Relaxed surfaces of CuNi2O4 (Fd-3m)

Miller indices refer to the conventional cell with roughly a = 8.1 Å. A slab's termination, or an adsorbate's site, needn't be the most stable one. Unless it was free, the lattice is the bulk crystal's, which may come from another functional.

A (100) slab (6 Cu, 12 Ni and 24 O atoms, net moment 6 μB), relaxed in r2SCAN with the first 14 atoms held:
42
Lattice="5.7364 0 0 0 5.7364 0 0 0 25.3955" pbc="T T F"
Cu 1.434 2.868 11.126
O 4.302 1.291 12.039
O 4.302 4.445 12.039
Ni 0 0 12.14
Ni 2.868 0 12.14
O 1.434 1.291 12.241
O 1.434 4.445 12.241
Cu 4.302 2.868 13.154
O 0.143 0 14.068
O 2.726 0 14.068
Ni 1.434 1.434 14.168
Ni 1.434 4.302 14.168
O 0.143 2.868 14.269
O 2.726 2.868 14.269
Cu 4.302 0 7.617
O 1.434 1.649 7.979
O 1.434 4.087 7.979
O 4.302 1.694 8.068
Ni 0.056 2.868 8.098
Ni 2.813 2.868 8.098
O 4.302 4.043 8.068
Cu 1.434 0 8.906
O 3.019 0 10.145
O 5.586 0 10.145
Ni 4.302 1.444 10.103
O 3.036 2.868 10.07
O 5.569 2.868 10.07
Ni 4.302 4.292 10.103
Cu 4.302 0 15.109
O 1.434 1.593 16.141
O 4.302 1.626 16.107
O 1.434 4.143 16.141
O 4.302 4.11 16.107
Ni 2.869 2.868 16.163
Ni 5.736 2.868 16.163
Cu 1.434 0 17.429
O 3.084 2.868 18.012
O 5.52 2.868 18.012
Ni 4.302 1.42 18.08
Ni 4.302 4.317 18.08
O 3.111 0 18.217
O 5.493 0 18.217

A (100) slab (12 Cu, 24 Ni and 48 O atoms, net moment 12 μB), relaxed in r2SCAN:
84
Lattice="8.1125 0 0 0 8.1125 0 0 0 26.3087" pbc="T T F"
Cu 7.098 1.014 7.716
O 2.165 0.192 8.043
O 3.919 1.836 8.043
O 6.278 4.193 8.029
O 7.919 5.947 8.029
O 0.214 2.243 8.082
O 5.87 7.897 8.082
Ni 2.089 2.045 8.165
O 1.916 3.941 8.245
Ni 0.018 4.118 8.157
Ni 6.067 6.023 8.157
O 4.168 6.199 8.245
Ni 3.995 8.096 8.165
Cu 5.102 3.017 8.878
Cu 0.983 7.123 8.878
Ni 0.022 2.051 10.146
O 1.928 2.185 10.138
O 0.161 3.973 10.128
Ni 2.045 4.072 10.095
O 3.941 4.178 10.096
O 2.144 5.963 10.096
Ni 4.039 6.069 10.095
O 5.924 6.167 10.128
O 4.157 7.955 10.138
Ni 6.062 8.09 10.146
O 8.002 0.085 10.207
O 6.195 1.943 10.207
Cu 3.042 1.014 11.19
Cu 7.098 5.07 11.172
O 2.151 4.167 11.995
O 3.933 5.974 11.995
O 6.208 0.132 12.112
O 7.989 1.896 12.112
Ni 6.089 2.031 12.138
Ni 4.068 4.05 12.106
Ni 2.016 6.091 12.106
Ni 8.108 8.11 12.138
O 4.197 2.143 12.189
O 1.887 7.997 12.189
O 5.98 3.939 12.257
O 0.104 6.201 12.257
Cu 1.037 3.042 13.154
Cu 5.048 7.098 13.154
O 5.98 2.145 14.052
O 4.197 3.941 14.12
O 1.887 6.2 14.12
O 0.104 7.996 14.052
Ni 4.068 2.034 14.203
Ni 6.089 4.054 14.17
O 7.989 4.189 14.197
O 6.208 5.952 14.197
Ni 8.108 6.087 14.17
Ni 2.016 8.106 14.203
O 3.933 0.111 14.314
O 2.151 1.917 14.314
Cu 7.098 1.014 15.137
Cu 3.042 5.07 15.119
O 6.195 4.141 16.101
O 8.002 6 16.101
Ni 4.039 0.015 16.214
O 2.144 0.122 16.213
O 3.941 1.906 16.213
Ni 2.045 2.013 16.214
O 0.161 2.111 16.181
O 1.928 3.899 16.17
Ni 0.022 4.033 16.163
Ni 6.062 6.107 16.163
O 4.157 6.241 16.17
O 5.924 8.03 16.181
Cu 5.102 3.067 17.431
Cu 0.983 7.073 17.431
O 1.916 2.143 18.064
Ni 2.089 4.04 18.144
Ni 3.995 6.101 18.144
O 4.168 7.998 18.064
Ni 6.067 0.062 18.151
Ni 0.018 1.966 18.151
O 0.214 3.841 18.227
O 5.87 6.3 18.227
O 7.919 0.137 18.28
O 6.278 1.891 18.28
O 3.919 4.248 18.265
O 2.165 5.892 18.265
Cu 7.098 5.07 18.593

A (311) slab (10 Cu, 20 Ni and 40 O atoms, net moment 10 μB), relaxed in r2SCAN with the first 24 atoms held:
70
Lattice="5.7364 0 0 -2.8682 9.5127 0 0 0 26.37" pbc="T T F"
Ni 1.434 4.756 11.442
O 1.434 1.469 12.023
O 0.143 6.097 11.962
O 2.726 6.097 11.962
O 4.302 1.383 12.205
Cu -1.434 9.08 12.359
Ni 0 2.594 12.665
Ni 2.868 2.594 12.665
Ni 1.434 7.351 12.665
Cu -1.434 5.621 12.97
O 1.434 3.806 13.124
O 4.302 3.72 13.307
O 0.143 8.605 13.367
O 2.726 8.605 13.367
Ni 4.302 0.432 13.888
O -0.143 1.773 14.408
O 3.011 1.773 14.408
O 1.434 6.658 14.469
O -1.434 6.572 14.651
Cu 1.434 4.756 14.805
Ni 4.302 3.027 15.111
Ni 0 7.783 15.111
Ni 2.868 7.783 15.111
Cu 1.434 1.297 15.416
O 2.818 5.627 6.971
O 4.324 0.767 7.127
O 1.439 0.616 7.412
Ni -1.633 6.584 7.721
Ni -0.016 1.768 7.826
Ni 2.91 1.752 7.83
Cu 1.334 8.556 7.78
Cu 1.916 4.676 8.147
O 4.313 2.913 8.192
O -0.241 7.78 8.366
O 1.457 2.874 8.453
O 2.953 7.938 8.463
Ni -1.452 9.146 9.008
O -1.46 5.817 9.535
O 0.173 0.925 9.633
O 2.704 0.882 9.622
O 1.463 5.65 9.744
Cu 4.314 3.891 9.829
Ni 1.443 2.176 10.249
Ni -0.027 6.912 10.164
Ni 2.857 6.932 10.19
Cu 4.307 0.394 10.579
O -1.474 8.171 10.638
O 1.412 8.007 10.834
O 0.156 3.435 10.898
O 2.728 3.423 10.905
O 1.465 8.981 15.609
O -0.186 4.294 15.705
O -1.419 8.909 15.676
O 3.004 4.273 15.81
Ni -1.446 5.6 16.326
O 4.302 2.342 16.905
O -0.164 6.911 16.871
O 3.046 6.994 16.894
O 1.383 2.319 17.084
Cu 4.449 0.255 17.43
Ni -0.02 3.487 17.526
Cu 1.467 6.229 17.515
Ni -1.366 8.205 17.543
Ni 2.852 3.45 17.561
O 4.286 4.623 17.94
O 1.396 4.504 18.145
O -0.05 9.288 18.229
O -2.49 9.494 18.216
Ni 1.734 1.203 18.552
O 2.816 2.465 19.079

A (310) slab (16 Cu, 32 Ni and 64 O atoms, net moment 16 μB), relaxed in r2SCAN:
112
Lattice="8.1125 0 0 0 12.8269 0 0 0 24.5291" pbc="T T F"
O 1.917 5.475 7.001
O 2.281 11.91 6.997
Ni 3.717 5.291 7.359
O 3.785 7.111 7.615
O 0.325 0.743 7.658
Ni 2.093 0.639 7.831
Ni 1.936 7.147 7.81
O 3.984 0.745 8.028
Cu 1.337 4.03 8.004
O 0.089 7.226 7.984
Cu 2.695 10.545 8.02
O 5.96 2.671 8.393
O 6.244 9.144 8.423
O 2.203 2.429 8.525
Ni 4.134 2.512 8.52
O 1.873 8.91 8.533
Ni 8.062 9.007 8.537
Cu 7.182 1.254 8.807
Cu 5.037 7.778 8.834
O 4.226 4.367 8.875
Ni 6.106 4.416 9.028
O 7.943 10.788 8.96
O 7.988 4.508 9.126
Ni 6.113 10.86 9.078
O 4.2 10.895 9.169
O 6.158 6.252 9.563
Ni 4.099 0.01 9.719
Ni 8.079 6.438 9.67
O 1.903 6.577 9.739
O 6.025 12.685 9.651
O 2.17 0.142 9.784
Cu 0.96 11.55 10.27
Ni 2.027 1.927 10.372
O 3.908 1.883 10.393
O 0.116 1.967 10.375
Cu 3.035 5.137 10.398
O 0.146 8.27 10.369
Ni 2.035 8.353 10.357
O 3.943 8.424 10.378
Ni 8.09 3.819 10.927
O 2.168 10.138 10.948
Ni 4.077 10.238 10.946
O 1.884 3.706 10.952
O 6.186 3.948 10.96
O 5.965 10.35 10.993
O 7.96 5.69 11.4
O 4.209 12.082 11.448
Ni 6.055 5.755 11.578
Ni 6.111 12.165 11.616
Cu 5.064 2.593 11.743
Cu 7.102 8.978 11.718
O 4.152 5.819 11.795
O 8.013 12.233 11.794
O 1.894 1.436 12.193
O 2.161 7.836 12.165
Ni 8.111 1.284 12.265
O 5.95 7.543 12.336
Ni 4.055 7.695 12.264
O 6.217 1.143 12.364
O 0.096 3.16 12.734
O 3.957 9.573 12.735
Cu 3.046 0 12.811
Cu 1.008 6.386 12.787
Ni 2.055 9.64 12.913
Ni 1.999 3.224 12.951
O 3.904 3.288 13.129
O 0.152 9.724 13.081
O 1.908 11.456 13.536
O 2.13 5.031 13.57
Ni 4.034 5.16 13.602
O 5.94 5.273 13.577
Ni 0.021 11.568 13.583
O 6.224 11.668 13.581
Cu 7.091 3.842 14.131
O 7.964 7.095 14.136
Ni 6.092 0.626 14.172
O 7.999 0.554 14.151
O 4.203 0.709 14.16
O 4.172 7.012 14.154
Ni 6.083 7.052 14.157
Cu 5.016 10.256 14.259
O 6.227 8.836 14.746
O 5.959 2.402 14.79
Ni 0.043 8.969 14.81
Ni 4.023 2.541 14.859
O 1.969 9.121 14.878
O 2.101 2.727 14.966
O 3.932 4.47 15.403
O 0.143 10.911 15.36
Ni 2.05 4.563 15.501
Ni 2.057 10.946 15.451
O 3.887 11.018 15.569
Cu 0.981 1.201 15.695
O 0.169 4.612 15.654
Cu 3.125 7.725 15.722
O 5.929 0.069 15.996
Ni 0.078 6.466 16.009
O 6.26 6.55 16.004
Ni 4.006 12.799 15.992
O 1.904 6.308 16.136
O 2.187 12.662 16.106
O 4.145 1.752 16.546
Cu 5.393 4.949 16.525
O 8.04 8.234 16.501
Cu 6.751 11.261 16.509
Ni 5.993 1.832 16.719
Ni 6.149 8.34 16.698
O 7.841 1.867 16.914
O 4.381 8.236 16.871
Ni 7.773 3.688 17.17
O 5.974 3.504 17.528
O 6.337 9.896 17.532

A (111) slab (12 Cu, 24 Ni and 48 O atoms, net moment 12 μB), relaxed in r2SCAN:
84
Lattice="5.7364 0 0 0 9.9357 0 0 0 28.1912" pbc="T T F"
Ni 4.302 2.485 7.1
Cu 1.434 4.205 8.059
O 4.302 0.966 8.169
O 3.002 3.29 8.162
O 5.603 3.29 8.162
Cu 4.302 9.068 8.206
O 1.434 5.958 8.427
O 0.126 8.17 8.439
O 2.743 8.17 8.439
O 1.434 0.741 8.488
O 4.302 5.841 8.497
Ni 0.017 1.628 9.359
Ni 2.851 1.628 9.359
Ni 4.302 4.169 9.351
Ni 0.012 6.62 9.433
Ni 2.856 6.62 9.433
Ni 1.434 9.056 9.44
O 4.302 2.496 10.279
O 1.434 7.419 10.419
O 3.004 5.054 10.539
O 5.6 5.054 10.539
O 4.302 7.249 10.549
O 0.169 0.011 10.565
O 2.699 0.011 10.565
O 1.434 2.278 10.565
Cu 1.434 4.105 11.201
Cu 4.302 9.084 11.212
Ni 1.434 0.795 11.742
Ni 4.302 5.757 11.751
Cu 4.302 2.465 12.229
Cu 1.434 7.43 12.374
O 0.137 1.536 12.914
O 2.731 1.536 12.914
O 4.302 4.256 12.933
O 1.434 9.26 12.948
O 3.013 6.486 12.952
O 5.592 6.486 12.952
O 1.434 4.131 13.143
O 4.302 9.142 13.135
Ni 2.873 0.019 14.091
Ni 5.732 0.019 14.091
Ni 1.434 2.484 14.096
Ni 2.873 4.949 14.1
Ni 5.732 4.949 14.1
Ni 4.302 7.452 14.096
O 1.434 0.837 15.048
O 4.302 5.762 15.057
O 1.434 5.644 15.243
O 3.013 8.417 15.239
O 5.592 8.417 15.239
O 4.302 0.712 15.259
O 0.137 3.432 15.277
O 2.731 3.432 15.277
Cu 1.434 7.474 15.817
Cu 4.302 2.503 15.962
Ni 1.434 4.173 16.449
Ni 4.302 9.146 16.44
Cu 1.434 0.862 16.99
Cu 4.302 5.82 16.979
O 1.434 2.69 17.626
O 0.169 4.957 17.626
O 2.699 4.957 17.626
O 4.302 7.654 17.643
O 3.004 9.849 17.652
O 5.6 9.849 17.652
O 1.434 7.485 17.772
O 4.302 2.472 17.912
Ni 4.302 0.799 18.84
Ni 0.017 3.34 18.832
Ni 2.851 3.34 18.832
Ni 1.434 5.847 18.751
Ni 0.012 8.284 18.758
Ni 2.856 8.284 18.758
O 1.434 4.227 19.703
O 4.302 9.062 19.694
O 0.126 6.734 19.752
O 2.743 6.734 19.752
O 1.434 8.945 19.764
O 3.002 1.678 20.03
O 5.603 1.678 20.03
O 4.302 4.002 20.022
Cu 4.302 5.836 19.986
Cu 1.434 0.763 20.132
Ni 4.302 2.483 21.091
